Relaxed point defects in Hf3Al3C5 (P63/mmc)

Each is one defect in a periodic cell, named by the atoms that it adds and removes. Nearby atoms may have rearranged, and its site needn't be the most stable one. Unless it was free, the lattice is the bulk crystal's, which may come from another functional.

Se in place of one C atom (Al42C69Hf42Se), relaxed in r2SCAN:
154
Lattice="-8.2964 -2.874 0 6.6371 -5.7479 0 0 0 27.3921" pbc="T T T"
C -1.664 -6.711 1.326
C 1.668 -6.701 1.303
C -6.64 -3.826 1.326
C -3.319 -3.832 1.304
C -0.001 -3.841 1.304
C 3.311 -3.827 1.304
C -1.653 -0.958 1.326
Hf 0.089 -7.618 2.481
Hf -4.974 -4.782 2.525
Hf -1.669 -4.791 2.524
Hf 4.891 -4.735 2.48
Hf -0.005 -2.018 2.48
Hf -3.314 -1.923 2.525
Hf 1.658 -4.791 2.567
C 3.283 -5.757 4.091
C -3.339 -5.732 4.09
C 0.009 -5.712 4.092
C -4.954 -2.865 4.091
C -1.663 -2.9 4.09
C 1.686 -2.9 4.091
Se 0 0 4.281
Al -3.318 -3.832 4.847
Al 1.624 -6.701 4.864
Al 3.332 -3.865 4.864
Al 0.023 -3.802 4.864
Al -1.659 -6.326 4.961
Al -6.308 -4.023 4.962
Al -1.989 -1.148 4.962
C -1.659 -6.678 6.905
C 1.66 -6.703 6.89
C -6.612 -3.843 6.905
C -3.317 -3.831 6.883
C 0.004 -3.831 6.891
C 3.318 -3.833 6.891
C -1.68 -0.972 6.905
Al -8.295 -2.873 7
Al -3.338 -5.741 7.068
Al 0.019 -5.74 7.069
Al 3.305 -5.736 7.073
Al -4.961 -2.858 7.069
Al -1.652 -2.894 7.068
Al 1.659 -2.891 7.076
Al -1.658 -6.702 8.926
Al 1.661 -6.704 8.932
Al -6.632 -3.83 8.926
Al -3.316 -3.831 8.928
Al 0.002 -3.831 8.932
Al 3.322 -3.831 8.932
Al -1.659 -0.96 8.926
C -3.319 -5.745 9.539
C 0.004 -5.746 9.54
C 3.319 -5.746 9.539
C -8.294 -2.873 9.526
C -4.972 -2.871 9.539
C -1.657 -2.877 9.539
C 1.661 -2.874 9.537
Hf 0.002 -7.661 11.15
Hf -4.975 -4.788 11.15
Hf -1.657 -4.789 11.15
Hf 4.981 -4.789 11.15
Hf -3.316 -1.915 11.15
Hf 0.004 -1.914 11.15
Hf 1.662 -4.788 11.153
C -1.656 -6.705 12.343
C 1.662 -6.704 12.343
C -6.635 -3.83 12.343
C -3.316 -3.83 12.343
C 0.003 -3.83 12.343
C 3.321 -3.831 12.343
C -1.656 -0.956 12.342
Hf -3.314 -5.746 13.703
Hf 0.004 -5.746 13.709
Hf 3.321 -5.746 13.709
Hf -8.293 -2.872 13.706
Hf -4.976 -2.874 13.703
Hf -1.657 -2.87 13.703
Hf 1.662 -2.873 13.709
C 0.006 -7.662 15.062
C -4.977 -4.792 15.057
C -1.651 -4.788 15.057
C 1.662 -4.788 15.071
C 4.98 -4.786 15.062
C -3.318 -1.91 15.057
C 0.002 -1.916 15.063
Hf -1.656 -6.704 16.278
Hf 1.662 -6.715 16.279
Hf -6.633 -3.83 16.279
Hf -3.315 -3.83 16.263
Hf -0.006 -3.825 16.28
Hf 3.331 -3.825 16.279
Hf -1.656 -0.956 16.279
C -1.657 -8.62 17.796
C -3.314 -5.743 17.79
C -4.973 -2.876 17.794
C -1.66 -2.873 17.795
C -0.008 -5.755 17.873
C 3.334 -5.751 17.873
C 1.66 -2.859 17.872
Al 0.003 -7.702 18.523
Al -4.943 -4.772 18.522
Al -1.689 -4.772 18.521
Al 1.662 -4.788 18.495
Al 5.015 -4.766 18.524
Al -3.316 -1.95 18.521
Al -0.031 -1.895 18.523
Al 0.002 -5.747 20.388
Al 3.322 -5.746 20.388
Al 1.661 -2.872 20.39
C 0.002 -7.662 20.524
C -4.976 -4.789 20.524
C -1.657 -4.79 20.524
C 1.661 -4.789 20.508
C 4.979 -4.789 20.525
C -3.316 -1.914 20.524
C 0.003 -1.915 20.524
Al -3.317 -5.747 20.621
Al -8.294 -2.873 20.609
Al -4.976 -2.873 20.608
Al -1.657 -2.873 20.606
Al 0.002 -7.627 22.528
Al -5.01 -4.806 22.526
Al -1.625 -4.806 22.526
Al 1.661 -4.789 22.502
Al 4.947 -4.81 22.528
Al -3.317 -1.879 22.525
Al 0.032 -1.934 22.528
C -3.319 -5.75 23.185
C -8.295 -2.874 23.192
C -4.978 -2.87 23.19
C -1.655 -2.873 23.191
C 0.011 -5.74 23.264
C 3.308 -5.743 23.265
C 1.661 -2.886 23.264
Hf -3.318 -3.831 24.744
Hf -1.658 -6.709 24.769
Hf 1.659 -6.694 24.766
Hf -6.64 -3.829 24.769
Hf 0.012 -3.837 24.767
Hf 3.309 -3.838 24.766
Hf -1.656 -0.957 24.77
C -0.003 -7.667 25.986
C -4.975 -4.786 25.983
C -1.664 -4.79 25.983
C 1.66 -4.789 25.998
C 4.983 -4.79 25.986
C -3.316 -1.92 25.983
C -0.001 -1.911 25.986
Hf -3.32 -5.74 27.329
Hf 0.003 -5.744 27.34
Hf 3.313 -5.748 27.34
Hf -4.97 -2.875 27.329
Hf -1.664 -2.879 27.329
Hf 1.662 -2.877 27.34
Hf 0 0 27.359
